Relaxed structures: Pnna BiNbO4(100) on P42/mnm SnO2(101)

1 cell of BiNbO4(100) on 2 of SnO2(101), with [001] along [010]; the film is strained by −1.8% and −4.6% in the plane and +2.8% along its normal. The learned potential PET-MAD placed the film on the substrate, for up to three pairs of terminations. DFT then relaxed up to 6 Å on each side of the interface, with the rest of the substrate held and the rest of the film rigid, and the same atoms of each slab alone.

The interface (14 Bi, 14 Nb, 112 O and 28 Sn atoms), relaxed in r2SCAN+rVV10:
168
Lattice="4.7519 0 0 0 11.4633 0 0 0 51.2" pbc="T T F"
O 1.494 3.851 6.55
O 1.494 9.583 6.55
O 0.876 0.989 6.551
O 0.876 6.72 6.551
Sn 2.195 2.227 7.423
Sn 0.182 5.092 7.424
Sn 2.195 7.959 7.423
Sn 0.182 10.824 7.424
O 3.286 0.513 8.122
O 3.84 3.379 8.124
O 3.286 6.245 8.122
O 3.84 9.11 8.124
O 1.455 2.027 9.305
O 0.92 4.892 9.306
O 1.455 7.759 9.305
O 0.92 10.623 9.306
Sn 2.407 0.357 10.031
Sn 4.72 3.222 10.031
Sn 2.407 6.088 10.031
Sn 4.72 8.953 10.031
O 3.3 4.433 10.85
O 3.3 10.165 10.85
O 3.825 1.568 10.852
O 3.825 7.3 10.852
O 1.452 0.232 11.879
O 0.923 3.098 11.879
O 1.452 5.964 11.879
O 0.923 8.829 11.879
Sn 0 1.436 12.691
Sn 2.376 4.302 12.691
Sn 0 7.168 12.691
Sn 2.376 10.034 12.691
O 3.3 2.64 13.503
O 3.828 5.506 13.503
O 3.3 8.372 13.503
O 3.828 11.238 13.503
O 0.923 1.306 14.536
O 1.452 4.172 14.536
O 0.923 7.037 14.536
O 1.452 9.903 14.536
Sn 2.376 2.51 15.348
Sn 0 5.376 15.348
Sn 2.376 8.242 15.348
Sn 0 11.107 15.348
O 3.3 0.848 16.16
O 3.828 3.714 16.16
O 3.3 6.58 16.16
O 3.828 9.446 16.16
O 1.452 2.38 17.193
O 0.923 5.246 17.193
O 1.452 8.111 17.193
O 0.923 10.977 17.193
Sn 2.376 0.718 18.005
Sn 0 3.584 18.005
Sn 2.376 6.45 18.005
Sn 0 9.316 18.005
O 3.828 1.922 18.817
O 3.3 4.788 18.817
O 3.828 7.654 18.817
O 3.3 10.52 18.817
O 1.431 0.571 19.832
O 0.927 3.463 19.842
O 1.438 6.325 19.838
O 0.931 9.157 19.843
Sn 0.019 1.79 20.641
Sn 2.362 4.695 20.645
Sn 4.75 7.513 20.687
Sn 2.345 10.387 20.659
O 3.295 3.006 21.342
O 3.757 0.178 21.474
O 3.807 5.87 21.499
O 3.341 8.779 21.499
O 0.914 1.665 22.498
O 1.465 4.503 22.526
O 0.982 7.286 22.503
O 1.33 10.203 22.457
Sn 2.463 2.825 23.154
Sn 2.366 8.556 23.291
Sn 4.645 11.417 23.311
Sn 4.719 5.629 23.376
O 3.337 1.342 24.12
O 3.834 3.978 24.061
O 3.483 7.082 24.14
O 3.519 10.017 24.297
O 0.959 0.3 24.992
O 1.484 8.797 25.073
O 0.688 5.779 25.358
Nb 2.015 10.534 25.915
Bi 4.194 2.271 26.032
Bi 4.349 7.677 26.077
O 2.286 3.407 26.232
O 3.12 0.422 26.729
Nb 1.591 5.031 26.962
O 2.602 6.713 27.055
O 0.734 10.125 27.14
O 3.149 9.44 27.639
O 0.163 3.999 27.725
O 0.255 1.197 28.117
O 0.431 6.305 28.261
Nb 4.151 10.946 28.476
O 2.584 4.666 28.707
Bi 1.909 8.064 28.939
Bi 1.699 2.286 29.162
Nb 4.191 5.151 29.521
O 2.782 0.137 29.61
O 0.377 10.14 29.804
O 3.377 6.939 29.992
O 0.164 3.447 30.145
O 0.924 1.184 30.943
O 2.528 9.164 30.948
O 2.95 4.498 31.3
O 0.509 5.851 31.297
Nb 1.727 10.907 31.357
Bi 4.162 2.308 31.938
Bi 4.042 8.039 31.94
Nb 1.727 5.174 32.521
O 2.937 0.127 32.584
O 0.503 10.232 32.577
O 0.921 3.436 32.932
O 2.527 6.916 32.937
O 0.147 1.186 33.862
O 3.301 9.166 33.863
O 2.88 4.497 34.219
O 0.565 5.856 34.216
Nb 4.103 10.905 34.276
Bi 1.665 2.305 34.855
Bi 1.789 8.039 34.857
Nb 4.103 5.174 35.438
O 2.886 0.118 35.501
O 0.572 10.226 35.496
O 0.155 3.434 35.849
O 3.3 6.914 35.855
O 0.924 1.184 36.78
O 2.528 9.164 36.786
O 2.95 4.498 37.138
O 0.509 5.851 37.135
Nb 1.727 10.907 37.195
Bi 4.162 2.308 37.776
Bi 4.042 8.039 37.778
O 2.937 0.127 38.422
Nb 1.727 5.174 38.359
O 0.503 10.232 38.414
O 0.921 3.436 38.77
O 2.527 6.916 38.774
O 0.09 1.228 39.739
O 3.376 9.107 39.761
O 3.042 4.29 39.912
O 0.415 6.079 39.898
Nb 4.079 10.914 40.118
Bi 1.758 8.056 40.736
Bi 1.674 2.275 40.764
Nb 4.112 5.187 41.115
O 2.771 0.097 41.238
O 0.555 10.262 41.365
O 2.753 6.398 41.743
O 0.771 4.048 41.774
O 0.653 1.309 42.579
O 2.61 9.068 42.693
O 3.164 3.896 42.814
O 0.304 6.406 42.789
Nb 1.653 10.908 43.03
Nb 1.721 5.133 43.428
Bi 3.943 7.934 43.93
O 2.816 0.505 44.018
Bi 4.161 2.268 43.988
O 0.531 10.224 44.218
O 2.552 6.417 44.525
O 0.955 4.046 44.618

The strained slab of Pnna BiNbO4(100) alone (14 Bi, 14 Nb and 56 O atoms), relaxed in r2SCAN+rVV10:
84
Lattice="4.7519 0 0 0 11.4633 0 0 0 33.6" pbc="T T F"
O 2.406 9.61 6.973
O 0.823 0.547 7.149
O 3.084 4.654 7.484
Bi 4.037 7.853 7.69
O 0.768 6.306 7.763
Bi 4.356 2.042 8.01
Nb 1.679 10.675 8.175
Nb 1.92 5.161 8.697
O 3.024 0.461 8.873
O 0.225 9.541 8.865
O 1.038 3.354 9.004
O 2.907 7.004 9.242
O 0.438 0.911 9.887
O 2.629 9.703 9.91
O 2.963 4.485 10.368
O 0.731 5.809 10.518
Nb 4.005 10.901 10.527
Bi 1.698 2.36 10.996
Bi 1.759 7.97 10.965
Nb 4.154 5.202 11.618
O 0.44 10.125 11.712
O 2.972 0.293 11.781
O 0.111 3.387 11.977
O 3.363 6.968 11.994
O 0.914 1.188 12.948
O 2.517 9.168 12.954
O 2.94 4.502 13.305
O 0.499 5.855 13.303
Nb 1.717 10.911 13.362
Bi 4.151 2.312 13.944
Bi 4.032 8.043 13.945
Nb 1.717 5.178 14.526
O 2.927 0.131 14.589
O 0.492 10.236 14.582
O 0.911 3.44 14.938
O 2.517 6.92 14.942
O 0.137 1.19 15.867
O 3.291 9.17 15.868
O 2.869 4.501 16.224
O 0.555 5.86 16.221
Nb 4.093 10.909 16.281
Bi 1.654 2.309 16.861
Bi 1.779 8.043 16.862
Nb 4.093 5.178 17.444
O 2.876 0.122 17.507
O 0.561 10.23 17.502
O 0.145 3.438 17.854
O 3.29 6.918 17.86
O 0.914 1.188 18.785
O 2.517 9.168 18.791
O 2.94 4.502 19.143
O 0.499 5.855 19.14
Nb 1.717 10.911 19.2
Bi 4.151 2.312 19.781
Bi 4.032 8.043 19.783
O 2.927 0.131 20.427
Nb 1.717 5.178 20.364
O 0.492 10.236 20.419
O 0.911 3.44 20.775
O 2.517 6.92 20.78
O 0.08 1.232 21.744
O 3.366 9.111 21.767
O 3.032 4.294 21.918
O 0.405 6.083 21.903
Nb 4.069 10.918 22.124
Bi 1.747 8.06 22.741
Bi 1.664 2.279 22.769
Nb 4.101 5.191 23.12
O 2.761 0.101 23.244
O 0.544 10.266 23.37
O 2.743 6.402 23.748
O 0.761 4.052 23.779
O 0.643 1.313 24.584
O 2.6 9.072 24.698
O 3.154 3.9 24.819
O 0.293 6.41 24.795
Nb 1.643 10.912 25.035
Nb 1.711 5.137 25.433
Bi 3.933 7.938 25.935
O 2.806 0.509 26.023
Bi 4.151 2.272 25.994
O 0.521 10.228 26.223
O 2.542 6.42 26.531
O 0.945 4.051 26.623
